Relaxed structures: β-Al0.75In0.5Ga0.75O3/β-Al1.5Ga0.5O3 on β-Al0.5Ga1.5O3(010)

Each layer is strained to the substrate's lattice, and an alloy is one ordered cell. In a superlattice, the layers' middles were held while the interfaces relaxed.

A superlattice of the two layers (Al32Ga17In7O84), relaxed in r2SCAN:
140
Lattice="5.761 0 0 -2.9107 11.788 0 0 0 21.1512" pbc="T T T"
In 2.976 3.975 0.014
Al -0.052 7.878 0
O 0.093 9.821 0.044
Al 4.316 0.995 0.093
O 0.146 1.794 0.074
O 2.714 1.841 0.062
O 0.057 5.935 0.081
O 2.801 6.057 0.091
O 2.666 9.992 0.078
Al -1.478 10.728 0.063
O -1.289 7.957 1.39
O 1.318 8.111 1.457
O -1.446 11.702 1.532
O 4.288 0.082 1.61
Al 1.291 1.743 1.605
O 1.469 3.675 1.581
O 4.318 3.843 1.585
Ga 0.045 4.846 1.569
Ga 2.875 7.128 1.557
Al 1.517 10.035 1.586
Al 4.3 0.985 3.15
O 0.151 1.739 3.145
O 2.702 1.816 3.122
In 2.935 3.972 3.124
O 2.866 6.119 3.116
In -0.087 7.842 3.097
O 0.196 9.963 3.14
O 2.656 9.955 3.131
Ga -1.472 10.795 3.127
O 0.115 5.748 3.174
O 4.308 0.116 4.704
Al 1.262 1.73 4.704
O 1.462 3.632 4.704
O 4.262 3.807 4.704
Ga 0.012 4.748 4.704
Ga 2.848 7.043 4.704
O -1.407 8.007 4.704
O 1.386 8.141 4.704
Al 1.551 10.08 4.704
O -1.455 11.729 4.704
Al 4.303 0.977 6.273
O 0.142 1.758 6.273
O 2.701 1.8 6.273
In 2.926 3.928 6.273
O 0.072 5.72 6.273
O 2.81 6.063 6.273
In -0.065 7.84 6.273
O 0.203 9.973 6.273
O 2.647 10.001 6.273
Ga -1.464 10.787 6.273
O 4.307 0.107 7.835
Al 1.274 1.747 7.825
Ga 0.013 4.724 7.822
Ga 2.846 7.069 7.822
Al 1.539 10.058 7.834
O -1.449 11.739 7.844
O 1.482 3.636 7.85
O 4.257 3.779 7.854
O -1.4 8.021 7.853
O 1.366 8.136 7.852
Al 4.313 0.996 9.375
O 0.152 1.79 9.392
O 2.712 1.835 9.423
O 0.046 5.683 9.381
O 2.82 6.099 9.378
O 0.193 9.935 9.404
O 2.654 9.958 9.392
Ga -1.467 10.781 9.402
In 2.955 3.98 9.455
In -0.093 7.793 9.454
O 4.288 0.093 10.907
Al 1.331 1.773 10.909
Al 1.511 10.026 10.92
Ga 0.004 4.775 10.988
Ga 2.85 7.012 10.983
O -1.423 11.727 10.976
O 1.524 3.716 11.053
O 4.191 3.889 11.132
O -1.338 7.906 11.126
O 1.326 8.067 11.064
Al 4.327 1.06 12.391
O 0.175 1.811 12.407
O 2.767 1.994 12.439
O 2.791 5.841 12.399
O 0.06 5.948 12.4
O 0.087 9.801 12.431
O 2.67 9.987 12.406
Al -1.478 10.725 12.418
Al 2.921 3.935 12.482
Al -0.065 7.85 12.479
O 4.263 0.084 13.87
Al 1.367 1.796 13.869
O 1.564 3.784 13.889
O 4.12 3.96 13.91
Ga -0.017 4.829 13.87
Ga 2.868 6.959 13.869
O -1.269 7.834 13.906
O 1.287 8.007 13.889
Al 1.481 9.997 13.873
O -1.413 11.707 13.882
Al 4.328 1.068 15.337
O 0.172 1.839 15.337
O 2.764 2.012 15.337
Al 2.925 3.976 15.337
O 0.045 5.926 15.337
O 2.806 5.862 15.337
Al -0.074 7.812 15.337
O 0.086 9.776 15.337
O 2.678 9.949 15.337
Al -1.477 10.72 15.337
O 4.261 0.074 16.791
Al 1.372 1.815 16.791
O 1.568 3.784 16.791
O 4.116 3.945 16.791
Ga -0.018 4.812 16.791
Ga 2.869 6.976 16.791
O -1.266 7.843 16.791
O 1.282 8.004 16.791
Al 1.479 9.973 16.791
O -1.411 11.714 16.791
Al 2.925 3.966 18.204
O 0.077 5.968 18.23
Al -0.066 7.841 18.231
O 0.085 9.786 18.245
Al 4.321 1.055 18.265
O 0.177 1.79 18.252
O 2.764 1.998 18.252
O 2.812 5.888 18.28
O 2.673 9.946 18.264
Al -1.483 10.724 18.253
O 4.237 3.935 19.522
O 1.513 3.75 19.599
O 4.263 0.069 19.735
Al 1.331 1.763 19.732
Ga 0.026 4.883 19.695
Ga 2.886 7.053 19.708
O -1.232 7.867 19.699
O 1.285 8.044 19.722
Al 1.481 9.999 19.739
O -1.431 11.683 19.728
